Relaxed surfaces of Zr5TiN6 (C2/m)

Miller indices refer to the conventional cell with roughly a = 5.6 Å, b = 9.7 Å, c = 5.6 Å, beta = 109.5°. A slab's termination, or an adsorbate's site, needn't be the most stable one. Unless it was free, the lattice is the bulk crystal's, which may come from another functional.

A (131) slab with H added as an adsorbate (1 H, 24 N, 4 Ti and 20 Zr atoms), relaxed in r2SCAN with the first 24 atoms held:
49
Lattice="7.1697 0 0 -2.8561 8.6124 0 0 0 21.8927" pbc="T T F"
N 1.446 2.855 6.242
N 4.313 1.417 6.275
N -1.433 4.328 6.276
N 2.925 5.741 6.272
N -0.016 7.151 6.268
N -2.838 8.561 6.284
Zr 2.165 0.669 6.38
Zr 6.451 2.136 6.395
Zr 3.609 3.603 6.392
Zr 0.693 5.03 6.414
Zr 2.207 7.864 6.393
Ti 5.032 6.439 6.518
N 2.217 0.719 8.479
N 6.414 2.121 8.497
N 3.61 3.52 8.499
N -2.135 6.446 8.51
N 2.156 7.931 8.497
Ti 4.319 1.422 8.643
Zr 1.452 2.859 8.611
Zr -1.424 4.292 8.612
N 0.73 5.006 8.571
Zr 2.881 5.725 8.614
Zr 0.019 7.158 8.609
Zr 4.319 8.595 8.614
Ti 0.736 4.998 10.746
Zr 2.188 0.716 10.772
N 4.318 1.422 10.839
Zr 6.446 2.13 10.781
Zr 3.6 3.543 10.777
Zr -2.131 6.444 10.772
Zr 2.161 7.91 10.778
N 1.432 2.898 10.913
N -1.374 4.302 10.912
N 2.83 5.71 10.92
N 0.034 7.116 10.909
N -2.841 8.6 10.898
Ti -2.839 8.584 12.873
Zr 1.442 2.819 13.012
Zr -1.404 4.3 13.008
Zr 2.876 5.759 13.004
Zr -0.017 7.178 13.009
N 2.121 0.687 13.075
N -0.688 2.104 13.086
N 3.603 3.577 13.097
N 0.738 5.008 13.124
N -2.144 6.478 13.105
N 2.201 7.886 13.088
Zr 4.37 1.389 13.245
H 4.27 1.419 15.169

A (131) slab with H added as an adsorbate (1 H, 24 N, 4 Ti and 20 Zr atoms), relaxed in r2SCAN with the first 24 atoms held:
49
Lattice="7.1697 0 0 -2.8561 8.6124 0 0 0 21.8927" pbc="T T F"
N 1.446 2.855 6.242
N 4.313 1.417 6.275
N -1.433 4.328 6.276
N 2.925 5.741 6.272
N -0.016 7.151 6.268
N -2.838 8.561 6.284
Zr 2.165 0.669 6.38
Zr 6.451 2.136 6.395
Zr 3.609 3.603 6.392
Zr 0.693 5.03 6.414
Zr 2.207 7.864 6.393
Ti 5.032 6.439 6.518
N 2.217 0.719 8.479
N 6.414 2.121 8.497
N 3.61 3.52 8.499
N -2.135 6.446 8.51
N 2.156 7.931 8.497
Ti 4.319 1.422 8.643
Zr 1.452 2.859 8.611
Zr -1.424 4.292 8.612
N 0.73 5.006 8.571
Zr 2.881 5.725 8.614
Zr 0.019 7.158 8.609
Zr 4.319 8.595 8.614
Zr 2.163 0.69 10.776
N 4.315 1.421 10.849
Zr -0.707 2.159 10.783
Zr 3.606 3.569 10.78
Ti 0.721 4.994 10.761
Zr -2.112 6.443 10.759
Zr 2.141 7.879 10.777
N 1.444 2.9 10.889
N 2.842 5.714 10.904
N 4.307 8.59 10.888
N -1.382 4.312 10.954
N 0.027 7.113 10.957
N 0.796 4.97 12.91
Ti -2.827 8.59 12.857
Zr 4.353 1.398 12.997
Zr 1.428 2.825 12.985
Zr 2.862 5.761 12.992
N 4.941 6.545 12.968
N 2.109 0.664 13.119
N -0.701 2.126 13.126
Zr -1.384 4.364 13.13
Zr -0.065 7.121 13.13
N 2.177 7.887 13.124
N 3.606 3.582 13.152
H -0.704 5.703 14.715

A (131) slab with N added as an adsorbate (25 N, 4 Ti and 20 Zr atoms), relaxed in r2SCAN with the first 24 atoms held:
49
Lattice="7.1697 0 0 -2.8561 8.6124 0 0 0 21.8927" pbc="T T F"
N 1.446 2.855 6.242
N 4.313 1.417 6.275
N -1.433 4.328 6.276
N 2.925 5.741 6.272
N -0.016 7.151 6.268
N -2.838 8.561 6.284
Zr 2.165 0.669 6.38
Zr 6.451 2.136 6.395
Zr 3.609 3.603 6.392
Zr 0.693 5.03 6.414
Zr 2.207 7.864 6.393
Ti 5.032 6.439 6.518
N 2.217 0.719 8.479
N 6.414 2.121 8.497
N 3.61 3.52 8.499
N -2.135 6.446 8.51
N 2.156 7.931 8.497
Ti 4.319 1.422 8.643
Zr 1.452 2.859 8.611
Zr -1.424 4.292 8.612
N 0.73 5.006 8.571
Zr 2.881 5.725 8.614
Zr 0.019 7.158 8.609
Zr 4.319 8.595 8.614
Zr 2.118 0.766 10.78
N 4.31 1.421 10.849
Zr -0.678 2.204 10.791
Zr 3.576 3.567 10.821
Ti 0.731 4.919 10.808
Zr -2.08 6.39 10.777
Zr 2.162 7.875 10.769
N -1.392 4.293 10.948
N 2.875 5.72 10.912
N 0.029 7.152 10.888
N 4.31 8.582 10.89
N 1.446 2.903 10.961
N 0.806 5.125 12.825
N 6.407 1.92 12.919
Ti -2.85 8.602 12.855
Zr 4.309 1.374 12.991
Zr 2.909 5.768 13.005
Zr -0.017 7.174 12.98
N 2.072 0.692 13.113
N -2.113 6.462 13.114
N 2.196 7.879 13.107
N 3.596 3.566 13.17
Zr 1.311 2.887 13.392
Zr -1.298 4.234 13.382
N -0.001 3.594 14.734

A (131) slab with N added as an adsorbate (25 N, 4 Ti and 20 Zr atoms), relaxed in r2SCAN with the first 24 atoms held:
49
Lattice="7.1697 0 0 -2.8561 8.6124 0 0 0 21.8927" pbc="T T F"
N 1.446 2.855 6.242
N 4.313 1.417 6.275
N -1.433 4.328 6.276
N 2.925 5.741 6.272
N -0.016 7.151 6.268
N -2.838 8.561 6.284
Zr 2.165 0.669 6.38
Zr 6.451 2.136 6.395
Zr 3.609 3.603 6.392
Zr 0.693 5.03 6.414
Zr 2.207 7.864 6.393
Ti 5.032 6.439 6.518
N 2.217 0.719 8.479
N 6.414 2.121 8.497
N 3.61 3.52 8.499
N -2.135 6.446 8.51
N 2.156 7.931 8.497
Ti 4.319 1.422 8.643
Zr 1.452 2.859 8.611
Zr -1.424 4.292 8.612
N 0.73 5.006 8.571
Zr 2.881 5.725 8.614
Zr 0.019 7.158 8.609
Zr 4.319 8.595 8.614
Ti 0.725 5.017 10.664
Zr 2.167 0.701 10.769
N 4.321 1.426 10.844
Zr -0.691 2.149 10.778
Zr 3.578 3.575 10.777
Zr -2.118 6.441 10.778
Zr 2.162 7.867 10.781
N 1.441 2.882 10.93
N -1.405 4.296 10.93
N 2.874 5.72 10.942
N 0.027 7.133 10.932
N -2.85 8.593 10.903
N 0.757 5.01 12.696
Ti -2.824 8.596 12.874
Zr 4.348 1.405 12.982
N 2.121 0.684 13.107
N -0.692 2.089 13.11
Zr 1.417 2.858 13.081
Zr -1.379 4.311 13.088
Zr 2.868 5.749 13.094
N 5.002 6.489 13.104
Zr -0.007 7.134 13.086
N 2.196 7.894 13.119
N 3.622 3.575 13.152
N 0.683 5.021 14.117

A (131) slab (24 N, 4 Ti and 20 Zr atoms), relaxed in r2SCAN with the first 24 atoms held:
48
Lattice="7.1697 0 0 -2.8561 8.6124 0 0 0 21.8927" pbc="T T F"
N 1.446 2.855 6.242
N 4.313 1.417 6.275
N -1.433 4.328 6.276
N 2.925 5.741 6.272
N -0.016 7.151 6.268
N -2.838 8.561 6.284
Zr 2.165 0.669 6.38
Zr 6.451 2.136 6.395
Zr 3.609 3.603 6.392
Zr 0.693 5.03 6.414
Zr 2.207 7.864 6.393
Ti 5.032 6.439 6.518
N 2.217 0.719 8.479
N 6.414 2.121 8.497
N 3.61 3.52 8.499
N -2.135 6.446 8.51
N 2.156 7.931 8.497
Ti 4.319 1.422 8.643
Zr 1.452 2.859 8.611
Zr -1.424 4.292 8.612
N 0.73 5.006 8.571
Zr 2.881 5.725 8.614
Zr 0.019 7.158 8.609
Zr 4.319 8.595 8.614
Ti 0.728 5.005 10.731
Zr 2.164 0.706 10.769
N 4.315 1.421 10.826
Zr -0.702 2.139 10.772
Zr 3.59 3.57 10.774
Zr -2.13 6.445 10.77
Zr 2.169 7.881 10.775
N 1.432 2.909 10.899
N -1.37 4.308 10.903
N 2.828 5.709 10.92
N 0.033 7.11 10.901
N -2.847 8.595 10.887
Ti -2.844 8.607 12.869
Zr 4.35 1.398 12.973
Zr 1.436 2.824 12.997
Zr -1.407 4.291 12.995
Zr 2.878 5.761 13.01
Zr -0.019 7.178 12.996
N 2.121 0.688 13.117
N -0.693 2.102 13.113
N 3.599 3.574 13.147
N 0.732 5.011 13.124
N -2.144 6.479 13.104
N 2.201 7.888 13.122

A (10-1) slab with H added as an adsorbate (1 H, 24 N, 4 Ti and 20 Zr atoms), relaxed in r2SCAN with the first 24 atoms held:
49
Lattice="6.4152 0 0 0 9.6252 0 0 0 21.8858" pbc="T T F"
N 3.202 0 6.236
N 6.397 0 6.262
N 0.018 3.245 6.274
N 3.162 3.249 6.27
N 0.018 6.38 6.274
N 3.162 6.376 6.27
Zr 1.583 1.633 6.376
Zr 4.807 1.602 6.386
Zr 4.794 4.813 6.397
Zr 1.583 7.992 6.376
Zr 4.807 8.023 6.386
Ti 1.598 4.813 6.513
N 1.551 1.57 8.493
N 4.837 1.566 8.505
N 1.592 4.813 8.531
N 1.551 8.055 8.493
N 4.837 8.059 8.505
Zr 3.19 0 8.59
Ti 6.406 0 8.582
Zr 3.196 3.22 8.6
Zr 6.4 3.214 8.602
N 4.796 4.813 8.565
Zr 3.196 6.405 8.6
Zr 6.4 6.411 8.602
N 6.405 0.005 10.831
Zr 1.574 1.614 10.788
Zr 4.816 1.622 10.785
Zr 1.573 4.791 10.792
Ti 4.822 4.775 10.81
Zr 1.59 8.035 10.779
Zr 4.799 8.03 10.778
N 3.191 0.015 10.853
N 3.23 3.241 10.908
N 6.368 3.241 10.879
N 3.232 6.37 10.895
N 6.364 6.377 10.881
Ti 3.192 9.596 12.863
Zr 3.21 3.175 13.03
Zr 3.203 6.447 12.999
Zr 6.392 6.418 13.002
Zr 6.405 9.624 13.003
N 1.628 1.559 13.073
N 4.767 1.563 13.068
N 1.595 4.813 13.104
N 4.801 4.812 13.072
N 1.626 8.06 13.109
N 4.768 8.055 13.104
Zr 6.399 3.208 13.227
H 6.367 3.189 15.167

A (10-1) slab with H added as an adsorbate (1 H, 24 N, 4 Ti and 20 Zr atoms), relaxed in r2SCAN with the first 24 atoms held:
49
Lattice="6.4152 0 0 0 9.6252 0 0 0 21.8858" pbc="T T F"
N 3.202 0 6.236
N 6.397 0 6.262
N 0.018 3.245 6.274
N 3.162 3.249 6.27
N 0.018 6.38 6.274
N 3.162 6.376 6.27
Zr 1.583 1.633 6.376
Zr 4.807 1.602 6.386
Zr 4.794 4.813 6.397
Zr 1.583 7.992 6.376
Zr 4.807 8.023 6.386
Ti 1.598 4.813 6.513
N 1.551 1.57 8.493
N 4.837 1.566 8.505
N 1.592 4.813 8.531
N 1.551 8.055 8.493
N 4.837 8.059 8.505
Zr 3.19 0 8.59
Ti 6.406 0 8.582
Zr 3.196 3.22 8.6
Zr 6.4 3.214 8.602
N 4.796 4.813 8.565
Zr 3.196 6.405 8.6
Zr 6.4 6.411 8.602
Zr 1.59 1.589 10.757
Zr 4.799 1.598 10.778
Zr 1.593 4.841 10.806
Ti 4.794 4.825 10.784
Zr 1.592 8.011 10.8
Zr 4.799 8.007 10.767
N 3.193 9.615 10.844
N 6.406 9.614 10.817
N 3.225 3.247 10.883
N 6.373 3.248 10.869
N 6.366 6.385 10.934
N 3.23 6.385 10.955
Ti 3.195 0.016 12.854
N 4.801 4.738 12.919
Zr 6.41 0.008 12.979
Zr 3.2 3.178 12.987
Zr 6.398 3.202 12.977
N 4.753 8.156 12.971
N 1.626 1.567 13.097
N 4.77 1.578 13.101
Zr 6.331 6.412 13.138
Zr 3.262 6.461 13.148
N 1.628 8.059 13.128
N 1.581 4.819 13.167
H 4.831 6.409 14.699

A (10-1) slab with N added as an adsorbate (25 N, 4 Ti and 20 Zr atoms), relaxed in r2SCAN with the first 24 atoms held:
49
Lattice="6.4152 0 0 0 9.6252 0 0 0 21.8858" pbc="T T F"
N 3.202 0 6.236
N 6.397 0 6.262
N 0.018 3.245 6.274
N 3.162 3.249 6.27
N 0.018 6.38 6.274
N 3.162 6.376 6.27
Zr 1.583 1.633 6.376
Zr 4.807 1.602 6.386
Zr 4.794 4.813 6.397
Zr 1.583 7.992 6.376
Zr 4.807 8.023 6.386
Ti 1.598 4.813 6.513
N 1.551 1.57 8.493
N 4.837 1.566 8.505
N 1.592 4.813 8.531
N 1.551 8.055 8.493
N 4.837 8.059 8.505
Zr 3.19 0 8.59
Ti 6.406 0 8.582
Zr 3.196 3.22 8.6
Zr 6.4 3.214 8.602
N 4.796 4.813 8.565
Zr 3.196 6.405 8.6
Zr 6.4 6.411 8.602
N 3.192 0.001 10.848
Zr 1.556 1.567 10.786
Zr 4.834 1.573 10.787
Zr 1.56 4.835 10.798
Ti 4.847 4.848 10.776
Zr 1.539 8.04 10.77
Zr 4.853 8.025 10.771
N 6.404 0.003 10.86
N 3.229 3.237 10.932
N 6.367 3.241 10.914
N 3.235 6.376 10.885
N 6.372 6.388 10.931
Ti 3.192 9.601 12.827
N 1.785 8.102 12.901
N 4.623 8.101 12.906
Zr 3.209 3.174 13.02
Zr 6.392 3.215 13.028
Zr 3.225 6.44 12.986
N 1.632 1.562 13.113
N 4.773 1.569 13.113
N 1.602 4.814 13.149
N 4.807 4.815 13.148
Zr 6.411 6.545 13.378
Zr 6.409 9.47 13.441
N 6.412 7.974 14.756

A (10-1) slab with N added as an adsorbate (25 N, 4 Ti and 20 Zr atoms), relaxed in r2SCAN with the first 24 atoms held:
49
Lattice="6.4152 0 0 0 9.6252 0 0 0 21.8858" pbc="T T F"
N 3.202 0 6.236
N 6.397 0 6.262
N 0.018 3.245 6.274
N 3.162 3.249 6.27
N 0.018 6.38 6.274
N 3.162 6.376 6.27
Zr 1.583 1.633 6.376
Zr 4.807 1.602 6.386
Zr 4.794 4.813 6.397
Zr 1.583 7.992 6.376
Zr 4.807 8.023 6.386
Ti 1.598 4.813 6.513
N 1.551 1.57 8.493
N 4.837 1.566 8.505
N 1.592 4.813 8.531
N 1.551 8.055 8.493
N 4.837 8.059 8.505
Zr 3.19 0 8.59
Ti 6.406 0 8.582
Zr 3.196 3.22 8.6
Zr 6.4 3.214 8.602
N 4.796 4.813 8.565
Zr 3.196 6.405 8.6
Zr 6.4 6.411 8.602
N 3.197 0.007 10.84
Zr 1.581 1.586 10.778
Zr 4.835 1.599 10.76
Zr 1.587 4.803 10.779
Ti 4.802 4.794 10.769
Zr 1.584 8.047 10.782
Zr 4.803 8.036 10.777
N 3.227 3.237 10.911
N 6.372 3.246 10.899
N 3.233 6.376 10.896
N 6.361 6.381 10.881
N 6.402 9.615 10.867
Ti 3.1 9.534 12.839
N 4.705 1.527 12.951
Zr 3.186 3.225 13.024
Zr 3.203 6.436 12.999
Zr 6.398 6.416 12.997
Zr 6.405 0.045 13.123
N 1.687 1.541 13.05
Zr 6.392 3.191 13.091
N 1.586 4.796 13.148
N 4.799 4.814 13.105
N 1.599 8.062 13.127
N 4.75 8.064 13.093
N 5.35 1.653 14.229
